Relaxed structures from a DFT study of the aqueous cleavage of the Hf-O bond of Hf(OH)3-OSi(OH)3 (a cluster model of a silicate of Hf) by acid hydrolysis with H3O⁺; 3 further explicit waters, hydrolysis

They can include metastable forms and fragments. Learned potentials proposed many of the starting structures.

The reactants' complex (15 H, 1 Hf, 11 O and 1 Si atoms, charge +1, singlet), relaxed in B3LYP-D4 in a continuum of water:
28
pbc="F F F"
O 0.647 3.028 0.199
Si 0.488 2.128 -1.157
O 1.434 2.929 -2.23
O -1.095 2.099 -1.663
O 0.887 0.588 -0.952
Hf 1.087 -1.297 -0.313
O 3.063 -1.436 -0.207
O -1.14 -1.622 0
O 0.841 -2.294 -2.031
O -0.792 1.609 2.089
O -2.513 0.642 0.204
O 0.837 -0.45 1.767
O 1.062 -3.211 0.947
H 0.171 2.672 0.984
H 1.51 2.582 -3.131
H -1.508 2.947 -1.888
H 3.691 -2.155 -0.059
H -1.582 -2.196 -0.646
H 0.005 -2.475 -2.481
H -1.709 -0.801 0.09
H -1.092 1.882 2.97
H -1.592 1.324 1.586
H -3.481 0.635 0.15
H -2.19 1.191 -0.549
H 0.223 0.32 1.957
H 0.763 -1.065 2.514
H 1.756 -3.873 0.791
H 0.23 -3.702 1.058

The products' complex (15 H, 1 Hf, 11 O and 1 Si atoms, charge +1, singlet), relaxed in B3LYP-D4 in a continuum of water:
28
pbc="F F F"
O 2.567 1.136 1.792
Si 2.031 -0.258 2.444
O 0.504 -0.161 2.993
O 2.02 -1.465 1.307
O 3.039 -0.73 3.638
Hf -0.727 1.089 -0.678
O -1.184 0.996 1.288
O 1.157 1.789 -0.367
O -1.673 2.689 -1.26
O -0.141 0.731 -2.891
O -1.938 -2.724 -1.081
O -2.556 -0.108 -1.305
O 0.095 -0.997 -0.576
H 2.07 1.449 0.98
H -0.169 0.273 2.393
H 2.853 -1.678 0.857
H -1.78 1.617 1.731
H 1.746 2.034 -1.095
H -2.265 3.285 -1.728
H -1.908 -3.302 -1.86
H 0.601 0.131 -3.075
H -0.008 1.511 -3.455
H -2.349 -3.253 -0.378
H 3.258 -0.107 4.347
H -2.503 -1.098 -1.3
H -3.027 0.155 -2.111
H 0.797 -1.237 0.08
H -0.509 -1.769 -0.69
